Relaxed structures: P42/mnm V8N(100) on R3m GeTe(11-20)

2 cells of V8N(100) on 2 of GeTe(11-20), with [001] along [2-201]; the film is strained by +3.2% and −1.9% in the plane and −0.5% along its normal. The learned potential PET-MAD placed the film on the substrate, for up to three pairs of terminations. DFT then relaxed up to 6 Å on each side of the interface, with the rest of the substrate held and the rest of the film rigid, and the same atoms of each slab alone.

The interface (22 Ge, 6 N, 22 Te and 48 V atoms), relaxed in r2SCAN+rVV10:
98
Lattice="0.281 6.0019 0 -8.639 0 0 0 0 48" pbc="T T F"
Te -4.534 2.761 6.846
Te -0.215 2.761 6.846
Ge -4.619 0.068 7.115
Ge -0.3 0.068 7.115
Ge -6.559 2.937 8.726
Ge -2.24 2.937 8.726
Te -6.555 5.783 8.919
Te -2.236 5.783 8.919
Te -4.497 2.795 11.113
Te -0.178 2.795 11.113
Ge -4.406 0.078 11.191
Ge -0.087 0.078 11.191
Ge -6.358 2.988 13.176
Ge -2.038 2.988 13.176
Te -6.506 5.795 13.176
Te -2.186 5.795 13.176
Te -4.487 2.794 15.264
Te -0.167 2.794 15.264
Ge -4.057 5.989 15.264
Ge 0.262 5.989 15.264
Ge -6.358 2.988 17.353
Ge -2.038 2.988 17.353
Te -6.506 5.795 17.353
Te -2.186 5.795 17.353
Te -4.487 2.794 19.441
Te -0.167 2.794 19.441
Ge -4.057 5.989 19.441
Ge 0.262 5.989 19.441
Ge -6.358 2.988 21.529
Ge -2.038 2.988 21.529
Te -6.506 5.795 21.529
Te -2.186 5.795 21.529
Te -0.171 2.798 23.649
Te -4.449 2.776 23.666
Ge -8.33 5.96 23.666
Ge -4.317 5.943 23.769
Ge -2.164 2.959 25.61
Ge -6.496 3.106 25.598
Te -2.209 5.745 25.65
Te -6.482 5.833 25.726
Te -4.593 2.954 27.723
Te -0.019 2.882 28.102
Ge -2.94 5.877 28.187
Ge -0.051 5.93 28.333
V -4.3 1.395 29.809
V -4.147 4.463 29.829
V -6.224 2.91 29.977
V -6.072 5.916 30.196
V -8.275 1.358 30.309
V -8.161 4.397 30.286
V -1.771 2.866 30.358
V -1.717 5.859 30.358
N -2.934 1.416 31.145
N -2.796 4.38 31.165
V -6.129 1.399 32.182
V -3.851 2.918 32.16
V -5.99 4.4 32.17
V -3.704 5.928 32.177
V -8.149 2.881 32.302
V -8.004 5.875 32.346
V -1.586 1.38 32.557
V -1.45 4.372 32.566
V -5.823 2.87 34.154
V -5.669 5.864 34.168
V -3.919 1.38 34.412
V -3.775 4.374 34.415
V -8.216 1.415 34.542
V -1.774 2.9 34.516
V -8.075 4.416 34.54
V -1.633 5.905 34.51
N -7.175 2.893 35.512
N -7.035 5.894 35.512
V -6.277 1.364 36.483
V -3.954 2.89 36.5
V -6.137 4.365 36.483
V -3.813 5.891 36.5
V -1.944 1.409 36.619
V -1.804 4.41 36.619
V 0.09 2.908 36.842
V 0.231 5.909 36.842
V -4.225 1.414 38.484
V -4.085 4.415 38.484
V -6.197 2.917 38.688
V -6.056 5.918 38.688
V -8.381 1.401 38.78
V -8.24 4.402 38.78
V -1.874 2.876 38.889
V -1.734 5.877 38.889
N -2.887 1.402 39.969
N -2.746 4.403 39.969
V -4.016 2.94 40.543
V -3.875 5.941 40.543
V -6.222 1.438 40.695
V -6.082 4.439 40.695
V -8.191 2.91 40.772
V -8.05 5.911 40.772
V -1.423 1.381 41.172
V -1.283 4.382 41.172

The strained slab of P42/mnm V8N(100) alone (6 N and 48 V atoms), relaxed in r2SCAN+rVV10:
54
Lattice="0.281 6.0019 0 -8.639 0 0 0 0 25.6" pbc="T T F"
V -4.331 1.43 7.093
V -4.191 4.431 7.093
V -8.267 1.345 7.545
V -6.138 2.907 7.544
V -8.127 4.346 7.545
V -5.997 5.908 7.544
V -1.667 2.842 7.708
V -1.527 5.843 7.708
N -2.943 1.377 8.357
N -2.803 4.378 8.357
V -3.83 2.901 9.419
V -3.69 5.902 9.419
V -6.11 1.395 9.524
V -5.97 4.396 9.524
V -8.142 2.877 9.606
V -8.001 5.878 9.606
V -1.599 1.369 9.809
V -1.459 4.37 9.809
V -5.807 2.869 11.457
V -5.667 5.87 11.457
V -3.893 1.368 11.688
V -3.753 4.369 11.688
V -8.215 1.422 11.838
V -1.758 2.904 11.796
V -8.074 4.423 11.838
V -1.618 5.905 11.796
N -7.165 2.897 12.803
N -7.024 5.898 12.803
V -6.267 1.368 13.774
V -3.943 2.894 13.791
V -6.126 4.369 13.774
V -3.803 5.895 13.791
V -1.934 1.413 13.91
V -1.794 4.414 13.91
V 0.101 2.912 14.133
V 0.241 5.913 14.133
V -4.215 1.418 15.776
V -4.074 4.419 15.776
V -6.186 2.921 15.979
V -6.046 5.922 15.979
V -8.37 1.405 16.071
V -8.23 4.406 16.071
V -1.864 2.88 16.181
V -1.723 5.88 16.181
N -2.876 1.406 17.26
N -2.736 4.407 17.26
V -4.005 2.944 17.834
V -3.865 5.945 17.834
V -6.212 1.442 17.986
V -6.072 4.442 17.986
V -8.18 2.914 18.063
V -8.04 5.915 18.063
V -1.413 1.385 18.463
V -1.272 4.386 18.463

The interface (22 Ge, 6 N, 22 Te and 48 V atoms), relaxed in r2SCAN+rVV10:
98
Lattice="0.281 6.0019 0 -8.639 0 0 0 0 48" pbc="T T F"
Te -4.534 2.761 6.54
Te -0.215 2.761 6.54
Ge -4.619 0.068 6.809
Ge -0.3 0.068 6.809
Ge -6.559 2.937 8.42
Ge -2.24 2.937 8.42
Te -6.555 5.783 8.613
Te -2.236 5.783 8.613
Te -4.497 2.795 10.806
Te -0.178 2.795 10.806
Ge -4.406 0.078 10.885
Ge -0.087 0.078 10.885
Ge -6.358 2.988 12.87
Ge -2.038 2.988 12.87
Te -6.506 5.795 12.87
Te -2.186 5.795 12.87
Te -4.487 2.794 14.958
Te -0.167 2.794 14.958
Ge -4.057 5.989 14.958
Ge 0.262 5.989 14.958
Ge -6.358 2.988 17.047
Ge -2.038 2.988 17.047
Te -6.506 5.795 17.047
Te -2.186 5.795 17.047
Te -4.487 2.794 19.135
Te -0.167 2.794 19.135
Ge -4.057 5.989 19.135
Ge 0.262 5.989 19.135
Ge -6.358 2.988 21.223
Ge -2.038 2.988 21.223
Te -6.506 5.795 21.223
Te -2.186 5.795 21.223
Ge -4.278 0.07 23.305
Te -0.197 2.779 23.305
Ge 0.09 5.917 23.316
Te -4.564 2.807 23.356
Ge -2.304 3.096 25.063
Te -6.47 5.919 25.34
Te -2.178 5.808 25.404
Ge -6.293 3.663 26.853
Te -0.238 2.951 27.187
Ge -8.415 0.042 27.336
Te -3.501 4.08 28.929
Ge -3.879 1.04 29.15
V -5.831 5.634 29.085
V -5.889 2.586 29.173
V -7.935 4.433 29.237
V -8.028 1.503 29.29
V -1.518 1.043 30.714
V -1.361 4.027 30.762
V -5.545 4.096 31.14
V -5.703 1.08 31.181
V -3.507 2.559 31.187
V -3.337 5.574 31.2
V -7.64 5.588 31.34
V -7.78 2.594 31.371
N -0.309 1.093 32.209
N -0.155 4.103 32.226
V -3.477 1.084 33.197
V -1.185 2.592 33.171
V -3.324 4.083 33.186
V -1.045 5.604 33.166
V -5.496 2.565 33.28
V -5.35 5.558 33.274
V -7.561 1.053 33.568
V -7.414 4.064 33.578
V -3.161 2.568 35.155
V -3.02 5.569 35.155
V -1.263 1.074 35.426
V -1.123 4.075 35.426
V -5.553 1.108 35.542
V -7.738 2.584 35.526
V -5.413 4.109 35.542
V -7.598 5.585 35.526
N -4.518 2.579 36.514
N -4.377 5.58 36.514
V -3.606 1.048 37.457
V -1.269 2.562 37.481
V -3.465 4.05 37.457
V -1.128 5.563 37.481
V -7.89 1.086 37.615
V -7.749 4.087 37.615
V -5.854 2.595 37.892
V -5.713 5.596 37.892
V -1.539 1.076 39.442
V -1.398 4.077 39.442
V -3.501 2.592 39.628
V -3.361 5.593 39.628
V -5.681 1.074 39.841
V -7.915 2.541 39.83
V -5.541 4.075 39.841
V -7.774 5.542 39.83
N -0.152 1.06 40.935
N -0.012 4.061 40.935
V -3.532 1.136 41.492
V -1.306 2.596 41.452
V -3.391 4.137 41.492
V -1.165 5.596 41.452

The strained slab of P42/mnm V8N(100) alone (6 N and 48 V atoms), relaxed in r2SCAN+rVV10:
54
Lattice="0.281 6.0019 0 -8.639 0 0 0 0 25.6" pbc="T T F"
V -7.789 0.677 6.662
V -5.922 2.598 6.71
V -7.646 3.68 6.659
V -5.776 5.598 6.713
V -1.565 1.141 8.178
V -1.425 4.143 8.178
V -3.497 2.595 8.489
V -3.357 5.595 8.491
V -5.656 1.05 8.65
V -5.516 4.051 8.651
V -7.755 2.508 8.769
V -7.614 5.509 8.769
N -0.317 1.046 9.594
N -0.177 4.046 9.594
V -1.23 2.594 10.541
V -1.09 5.595 10.541
V -3.468 1.061 10.576
V -3.328 4.061 10.576
V -5.486 2.529 10.722
V -5.345 5.53 10.722
V -7.596 1.037 10.971
V -7.456 4.038 10.971
V -3.17 2.535 12.556
V -3.03 5.536 12.556
V -1.273 1.041 12.827
V -1.132 4.042 12.827
V -5.562 1.075 12.943
V -7.748 2.551 12.927
V -5.422 4.076 12.943
V -7.607 5.552 12.927
N -4.527 2.546 13.915
N -4.387 5.546 13.915
V -3.615 1.015 14.858
V -1.278 2.529 14.882
V -3.475 4.016 14.858
V -1.138 5.53 14.882
V -7.899 1.053 15.016
V -7.759 4.054 15.016
V -5.863 2.562 15.293
V -5.722 5.563 15.293
V -1.548 1.043 16.843
V -1.407 4.044 16.843
V -3.511 2.559 17.029
V -3.37 5.56 17.029
V -5.691 1.041 17.243
V -7.924 2.508 17.231
V -5.55 4.042 17.243
V -7.783 5.508 17.231
N -0.162 1.027 18.336
N -0.021 4.028 18.336
V -3.541 1.103 18.893
V -1.315 2.562 18.853
V -3.401 4.104 18.893
V -1.175 5.563 18.853

The interface (22 Ge, 6 N, 22 Te and 48 V atoms), relaxed in r2SCAN+rVV10:
98
Lattice="0.281 6.0019 0 -8.639 0 0 0 0 48" pbc="T T F"
Te -4.534 2.761 6.505
Te -0.215 2.761 6.505
Ge -4.619 0.068 6.774
Ge -0.3 0.068 6.774
Ge -6.559 2.937 8.385
Ge -2.24 2.937 8.385
Te -6.555 5.783 8.578
Te -2.236 5.783 8.578
Ge -4.406 0.078 10.85
Ge -0.087 0.078 10.85
Te -4.497 2.795 10.771
Te -0.178 2.795 10.771
Ge -6.358 2.988 12.835
Ge -2.038 2.988 12.835
Te -6.506 5.795 12.835
Te -2.186 5.795 12.835
Te -4.487 2.794 14.923
Te -0.167 2.794 14.923
Ge -4.057 5.989 14.923
Ge 0.262 5.989 14.923
Ge -6.358 2.988 17.011
Ge -2.038 2.988 17.011
Te -6.506 5.795 17.011
Te -2.186 5.795 17.011
Te -4.487 2.794 19.1
Te -0.167 2.794 19.1
Ge -4.057 5.989 19.1
Ge 0.262 5.989 19.1
Ge -6.358 2.988 21.188
Ge -2.038 2.988 21.188
Te -6.506 5.795 21.188
Te -2.186 5.795 21.188
Ge -0.358 0.006 23.152
Ge -4.361 0.064 23.235
Te -0.243 2.738 23.255
Te -4.505 2.793 23.273
Ge -2.296 3.004 25.161
Te -2.224 5.735 25.352
Te -6.077 5.595 25.955
Ge -5.243 1.87 26.851
Te -8.424 2.75 26.943
Ge 0.233 5.807 27.101
Te -4.194 4.241 28.851
V -6.336 5.921 28.85
V -6.532 2.718 29.018
Ge -4.338 1.234 29.122
V -0.114 4.267 29.141
V -0.199 1.256 29.182
N -1.221 2.799 29.962
N -1.057 5.795 29.961
V -2.09 1.322 30.98
V -6.287 4.277 31.011
V -1.907 4.308 31.026
V -6.416 1.263 31.052
V -4.313 2.767 31.109
V -4.151 5.744 31.098
V -8.352 2.777 31.286
V -8.207 5.777 31.285
V -4.124 1.241 32.999
V -3.99 4.251 32.99
V -2.052 2.754 33.228
V -1.908 5.755 33.23
V -0.051 1.288 33.278
V -6.374 2.798 33.299
V 0.087 4.292 33.277
V -6.232 5.794 33.296
N -5.51 1.274 34.3
N -5.367 4.274 34.303
V -2.267 1.277 35.285
V -4.45 2.752 35.268
V -2.126 4.278 35.285
V -4.309 5.753 35.268
V -0.101 2.785 35.386
V 0.04 5.786 35.386
V -6.842 1.285 35.66
V -6.702 4.286 35.66
V -2.432 2.793 37.238
V -2.292 5.794 37.238
V -4.528 1.3 37.471
V -4.388 4.301 37.471
V -0.182 1.244 37.641
V -6.568 2.773 37.643
V -0.042 4.245 37.641
V -6.427 5.774 37.643
N -1.054 2.782 38.599
N -0.913 5.783 38.599
V -2.253 1.31 39.505
V -4.349 2.821 39.51
V -2.112 4.311 39.505
V -4.209 5.822 39.51
V -6.584 1.26 39.687
V -6.443 4.261 39.687
V -8.482 2.737 40.049
V -8.342 5.738 40.049
V -4.31 1.339 41.412
V -4.17 4.34 41.412
V -2.323 2.862 41.492
V -2.183 5.863 41.492

The strained slab of P42/mnm V8N(100) alone (6 N and 48 V atoms), relaxed in r2SCAN+rVV10:
54
Lattice="0.281 6.0019 0 -8.639 0 0 0 0 25.6" pbc="T T F"
V -0.05 1.226 6.725
V -6.501 2.639 6.719
V 0.09 4.227 6.725
V -6.361 5.64 6.719
N -1.226 2.753 7.27
N -1.085 5.754 7.27
V -4.309 2.762 8.349
V -4.168 5.763 8.349
V -2.102 1.279 8.357
V -1.961 4.28 8.357
V -6.5 1.229 8.587
V -6.36 4.23 8.587
V -8.456 2.759 8.751
V -8.315 5.76 8.751
V -4.175 1.233 10.305
V -4.034 4.234 10.305
V -2.131 2.742 10.593
V -1.991 5.743 10.593
V -0.116 1.279 10.732
V 0.025 4.28 10.732
V -6.428 2.779 10.774
V -6.288 5.779 10.774
N -5.501 1.255 11.693
N -5.361 4.256 11.693
V -2.281 1.257 12.678
V -4.465 2.732 12.662
V -2.141 4.258 12.678
V -4.324 5.733 12.662
V -0.115 2.765 12.78
V 0.025 5.766 12.78
V -6.857 1.265 13.054
V -6.716 4.266 13.054
V -2.447 2.772 14.632
V -2.306 5.774 14.632
V -4.543 1.28 14.864
V -4.402 4.281 14.864
V -0.197 1.224 15.035
V -6.582 2.753 15.037
V -0.056 4.225 15.035
V -6.442 5.754 15.037
N -1.068 2.761 15.993
N -0.928 5.762 15.993
V -2.268 1.29 16.898
V -4.364 2.801 16.904
V -2.127 4.291 16.898
V -4.223 5.802 16.904
V -6.598 1.24 17.081
V -6.458 4.241 17.081
V -8.497 2.716 17.442
V -8.357 5.717 17.442
V -4.325 1.319 18.805
V -4.184 4.319 18.805
V -2.338 2.842 18.886
V -2.197 5.843 18.886
